Relaxed point defects in Zn2WO4 (C2/c)

Each is one defect in a periodic cell, named by the atoms that it adds and removes. Nearby atoms may have rearranged, and its site needn't be the most stable one. Unless it was free, the lattice is the bulk crystal's, which may come from another functional.

Ir in place of one W atom (IrO40W9Zn20, charge -1, atomic moments summing to 1.8 μB), loosely relaxed in r2SCAN:
70
Lattice="0.0965 -5.4507 -8.6601 0.0965 5.4507 -8.6601 9.9551 0 -4.3557" pbc="T T T"
O 6.037 0.568 -18.808
Zn 9.331 -1.32 -17.523
Zn 6.928 1.329 -17.221
O 5.037 -0.536 -16.642
W 3.658 1.127 -16.254
O 2.262 -0.531 -15.852
Zn 0.393 1.312 -15.306
Zn 8.303 1.324 -15.34
Zn 5.879 -1.316 -15.022
Zn 9.848 4.127 -14.998
O 4.033 0.541 -14.483
O 3.994 -2.236 -14.409
O 7.924 3.214 -14.433
W 2.647 -1.11 -14.084
O 9.201 -2.252 -13.792
O 9.212 0.518 -13.837
O 5.229 3.219 -13.761
O 1.3 -2.231 -13.738
O 1.269 0.552 -13.697
Zn 7.289 -1.279 -13.165
Zn 8.839 -4.132 -12.87
Zn 4.888 1.272 -12.832
O 3.042 -0.523 -12.322
O 6.967 4.918 -12.318
O 6.933 -3.206 -12.238
O 2.999 2.243 -12.24
W 5.575 -4.324 -11.915
Ir 9.543 0.944 -11.934
W 1.643 1.125 -11.917
O 4.225 -3.199 -11.612
O 0.255 -0.551 -11.572
O 8.151 2.241 -11.619
O 0.303 2.263 -11.601
O 8.121 -0.546 -11.515
Zn 6.439 1.351 -11.078
Zn 2.306 -4.121 -10.95
Zn 7.969 4.039 -10.834
Zn 3.821 -1.289 -10.647
O 2.027 0.533 -10.169
O 9.883 -2.255 -10.077
O 1.943 -2.21 -10.084
O 5.912 3.216 -10.079
O 9.871 0.518 -10.03
W 0.566 -1.089 -9.777
W 4.566 4.327 -9.755
W 8.567 -1.091 -9.733
O 3.195 -4.882 -9.361
O 7.187 -2.209 -9.424
O 3.218 3.219 -9.433
O 7.105 0.532 -9.34
Zn 5.311 -1.284 -8.857
Zn 1.157 4.041 -8.674
Zn 2.688 1.358 -8.432
O 1.011 -0.545 -7.995
O 4.913 -3.202 -7.896
O 8.88 -0.553 -7.939
O 0.978 2.245 -7.891
O 8.832 2.263 -7.91
W 7.493 1.124 -7.594
O 2.204 -3.204 -7.27
O 6.137 2.242 -7.271
O 6.093 -0.523 -7.187
Zn 4.246 1.274 -6.682
Zn 1.841 -1.28 -6.346
O 7.866 0.549 -5.814
W 6.484 -1.111 -5.425
O 5.1 0.544 -5.028
Zn 3.247 -1.307 -4.484
Zn 0.831 1.327 -4.178
O 4.097 -0.534 -2.868

Ir in place of one W atom (IrO40W9Zn20, charge +1, atomic moments summing to 1.8 μB), loosely relaxed in r2SCAN:
70
Lattice="0.0965 -5.4507 -8.6601 0.0965 5.4507 -8.6601 9.9551 0 -4.3557" pbc="T T T"
O 6.048 0.539 -18.817
Zn 9.337 -1.329 -17.507
Zn 6.926 1.319 -17.235
O 5.045 -0.538 -16.655
W 3.661 1.127 -16.26
O 2.247 -0.523 -15.839
Zn 8.331 1.341 -15.351
Zn 0.417 1.319 -15.299
Zn 5.849 -1.312 -15.021
Zn 9.843 4.121 -15.01
O 4.04 0.52 -14.494
O 3.969 -2.262 -14.415
O 7.954 3.225 -14.435
W 2.636 -1.114 -14.081
O 9.191 -2.24 -13.77
O 9.214 0.546 -13.826
O 5.255 3.191 -13.753
O 1.272 -2.22 -13.737
O 1.264 0.553 -13.685
Zn 7.285 -1.273 -13.15
Zn 8.828 -4.13 -12.88
Zn 4.891 1.286 -12.875
O 3.047 -0.522 -12.325
O 6.984 4.922 -12.33
O 6.934 -3.206 -12.242
O 3.026 2.238 -12.243
W 5.575 -4.326 -11.912
Ir 9.526 0.963 -11.929
W 1.655 1.134 -11.919
O 4.22 -3.205 -11.6
O 0.24 -0.537 -11.558
O 8.15 2.23 -11.628
O 0.319 2.281 -11.601
O 8.128 -0.516 -11.519
Zn 6.419 1.331 -11.029
Zn 2.309 -4.125 -10.938
Zn 7.907 4.045 -10.812
Zn 3.816 -1.307 -10.657
O 2.021 0.526 -10.171
O 1.932 -2.214 -10.074
O 9.896 -2.239 -10.102
O 5.915 3.197 -10.096
O 9.875 0.545 -10.042
W 0.559 -1.088 -9.78
W 4.563 4.313 -9.755
W 8.571 -1.093 -9.73
O 3.182 -4.908 -9.353
O 7.197 -2.216 -9.431
O 3.21 3.2 -9.412
O 7.114 0.526 -9.337
Zn 5.315 -1.297 -8.85
Zn 1.216 4.043 -8.684
Zn 2.694 1.341 -8.472
O 0.986 -0.508 -7.989
O 8.898 -0.54 -7.953
O 4.92 -3.206 -7.91
O 0.97 2.233 -7.892
O 8.822 2.276 -7.909
W 7.483 1.132 -7.589
O 2.21 -3.199 -7.27
O 6.113 2.237 -7.266
O 6.09 -0.521 -7.184
Zn 4.24 1.29 -6.635
Zn 1.852 -1.271 -6.37
O 7.874 0.547 -5.825
W 6.495 -1.117 -5.429
O 5.094 0.52 -5.017
Zn 3.275 -1.304 -4.486
Zn 0.811 1.345 -4.169
O 4.087 -0.535 -2.855

Ir in place of one W atom (IrO40W9Zn20, charge -3), loosely relaxed in r2SCAN:
70
Lattice="0.0965 -5.4507 -8.6601 0.0965 5.4507 -8.6601 9.9551 0 -4.3557" pbc="T T T"
O 6.032 0.567 -18.799
Zn 9.312 -1.245 -17.492
Zn 6.966 1.419 -17.291
O 5.022 -0.559 -16.647
W 3.657 1.094 -16.267
O 2.254 -0.583 -15.87
Zn 8.318 1.424 -15.433
Zn 0.388 1.292 -15.318
Zn 5.844 -1.38 -15.067
O 4.026 0.516 -14.491
O 7.935 3.228 -14.457
O 3.989 -2.261 -14.411
W 2.641 -1.128 -14.091
O 9.115 0.55 -13.938
O 5.254 3.197 -13.759
O 1.311 -2.246 -13.722
O 9.178 -2.19 -13.712
O 1.272 0.54 -13.718
Zn 7.236 -1.319 -13.242
Zn 8.834 -4.122 -12.857
Zn 4.828 1.191 -12.793
O 3.043 -0.54 -12.321
O 6.987 4.879 -12.304
O 6.917 -3.229 -12.246
O 3 2.18 -12.222
Ir 9.567 0.734 -11.962
W 5.56 -4.346 -11.908
W 1.599 1.085 -11.908
O 8.164 2.114 -11.656
O 0.307 2.292 -11.666
O 4.213 -3.225 -11.598
O 7.985 -0.623 -11.597
O 0.29 -0.517 -11.574
Zn 6.456 1.314 -11.154
Zn 2.198 -4.014 -10.855
Zn 8.074 3.879 -10.859
Zn 3.705 -1.31 -10.573
O 9.885 -2.229 -10.128
O 1.863 -2.123 -10.08
O 1.974 0.584 -10.127
O 5.917 3.196 -10.074
O 9.935 0.522 -9.976
W 8.616 -0.993 -9.841
W 4.576 4.304 -9.761
W 0.481 -0.939 -9.631
O 3.233 3.196 -9.451
O 3.188 -4.887 -9.375
O 7.222 -2.124 -9.423
O 7.14 0.576 -9.378
Zn 5.352 -1.274 -8.908
Zn 1.102 3.882 -8.68
Zn 2.714 1.315 -8.376
O 4.903 -3.224 -7.914
O 1.196 -0.626 -7.889
O 8.85 -0.524 -7.944
O 1.011 2.126 -7.883
O 8.833 2.284 -7.866
W 7.526 1.098 -7.609
O 2.204 -3.246 -7.257
O 6.144 2.209 -7.29
O 6.095 -0.529 -7.192
Zn 4.314 1.212 -6.715
Zn 9.808 -1.215 -6.376
Zn 1.885 -1.365 -6.244
O 7.869 0.556 -5.8
W 6.5 -1.117 -5.417
O 5.11 0.526 -5.023
Zn 3.287 -1.404 -4.431
Zn 0.828 1.367 -4.13
O 4.123 -0.564 -2.873

Ir in place of one W atom (IrO40W9Zn20, charge -2, atomic moments summing to 0.9 μB), loosely relaxed in r2SCAN:
70
Lattice="0.0965 -5.4507 -8.6601 0.0965 5.4507 -8.6601 9.9551 0 -4.3557" pbc="T T T"
O 6.016 0.562 -18.8
Zn 9.325 -1.269 -17.507
Zn 6.915 1.363 -17.258
O 5.033 -0.544 -16.643
W 3.645 1.103 -16.261
O 2.26 -0.572 -15.862
Zn 8.302 1.39 -15.419
Zn 0.382 1.282 -15.315
Zn 5.863 -1.32 -15.022
O 4.034 0.52 -14.49
O 7.944 3.236 -14.466
O 4.006 -2.251 -14.407
W 2.649 -1.13 -14.085
O 9.161 0.556 -13.938
O 5.263 3.193 -13.753
O 1.32 -2.265 -13.748
O 9.163 -2.184 -13.711
O 1.279 0.531 -13.718
Zn 7.233 -1.288 -13.146
Zn 8.813 -4.112 -12.856
Zn 4.873 1.19 -12.796
O 3.048 -0.548 -12.322
O 6.984 4.901 -12.31
O 6.905 -3.212 -12.229
O 3.013 2.176 -12.232
Ir 9.607 0.84 -12.002
W 5.552 -4.342 -11.908
W 1.616 1.086 -11.917
O 8.172 2.182 -11.694
O 4.195 -3.229 -11.608
O 0.295 -0.532 -11.585
O 0.313 2.277 -11.64
O 8.14 -0.587 -11.54
Zn 6.497 1.343 -11.13
Zn 2.203 -4.082 -10.905
Zn 8.079 3.939 -10.872
Zn 3.71 -1.332 -10.592
O 9.868 -2.275 -10.056
O 1.851 -2.179 -10.112
O 2.004 0.552 -10.148
O 5.921 3.2 -10.069
O 9.861 0.499 -10.04
W 4.582 4.308 -9.757
W 8.573 -1.076 -9.743
W 0.506 -0.994 -9.682
O 3.175 -4.891 -9.37
O 7.16 -2.168 -9.441
O 3.232 3.199 -9.436
O 7.105 0.542 -9.346
Zn 5.279 -1.258 -8.864
Zn 1.179 3.961 -8.688
Zn 2.757 1.312 -8.432
O 4.883 -3.205 -7.905
O 1.177 -0.601 -7.936
O 8.874 -0.547 -7.936
O 1.026 2.157 -7.939
O 8.833 2.264 -7.898
W 7.495 1.122 -7.6
O 2.185 -3.241 -7.256
O 6.143 2.251 -7.271
O 6.09 -0.518 -7.183
Zn 4.29 1.257 -6.681
Zn 1.846 -1.353 -6.267
Zn 9.78 -1.299 -6.35
O 7.865 0.563 -5.809
W 6.5 -1.116 -5.415
O 5.106 0.526 -5.021
Zn 3.277 -1.393 -4.447
Zn 0.805 1.322 -4.186
O 4.116 -0.567 -2.871

Ir in place of one W atom (IrO40W9Zn20, atomic moments summing to 1 μB), loosely relaxed in r2SCAN:
70
Lattice="0.0965 -5.4507 -8.6601 0.0965 5.4507 -8.6601 9.9551 0 -4.3557" pbc="T T T"
O 6.046 0.561 -18.817
Zn 9.347 -1.327 -17.514
Zn 6.935 1.324 -17.232
O 5.043 -0.534 -16.648
W 3.668 1.128 -16.256
O 2.257 -0.518 -15.84
Zn 0.419 1.318 -15.303
Zn 8.318 1.33 -15.342
Zn 5.866 -1.317 -15.022
Zn 9.84 4.125 -15.007
O 4.042 0.531 -14.488
O 3.986 -2.247 -14.413
O 7.939 3.22 -14.441
W 2.647 -1.109 -14.079
O 9.192 -2.248 -13.775
O 9.215 0.531 -13.83
O 5.242 3.212 -13.764
O 1.291 -2.226 -13.732
O 1.269 0.553 -13.687
Zn 7.284 -1.275 -13.148
Zn 8.832 -4.13 -12.881
Zn 4.901 1.278 -12.853
O 3.053 -0.518 -12.324
O 6.979 4.93 -12.333
O 6.939 -3.202 -12.243
O 3.016 2.245 -12.245
W 5.576 -4.321 -11.918
Ir 9.547 0.962 -11.935
W 1.653 1.133 -11.915
O 4.22 -3.203 -11.618
O 0.245 -0.535 -11.564
O 0.316 2.278 -11.59
O 8.162 2.26 -11.614
O 8.126 -0.528 -11.513
Zn 6.454 1.376 -11.059
Zn 2.308 -4.124 -10.944
Zn 7.96 4.063 -10.843
Zn 3.814 -1.299 -10.645
O 2.037 0.527 -10.175
O 9.897 -2.251 -10.098
O 1.93 -2.216 -10.088
O 5.924 3.22 -10.087
O 9.88 0.528 -10.042
W 0.559 -1.088 -9.777
W 4.568 4.325 -9.757
W 8.577 -1.09 -9.739
O 3.196 -4.889 -9.358
O 7.204 -2.214 -9.424
O 3.218 3.215 -9.428
O 7.103 0.528 -9.342
Zn 5.321 -1.292 -8.863
Zn 1.162 4.062 -8.657
Zn 2.68 1.367 -8.454
O 1.012 -0.526 -8.003
O 8.895 -0.539 -7.95
O 4.929 -3.206 -7.895
O 0.979 2.263 -7.902
O 8.826 2.276 -7.922
W 7.489 1.13 -7.601
O 2.211 -3.198 -7.272
O 6.124 2.24 -7.273
O 6.089 -0.518 -7.189
Zn 4.24 1.277 -6.663
Zn 1.856 -1.275 -6.371
O 7.874 0.549 -5.828
W 6.49 -1.11 -5.434
O 5.1 0.535 -5.026
Zn 3.264 -1.307 -4.487
Zn 0.821 1.332 -4.178
O 4.097 -0.53 -2.865
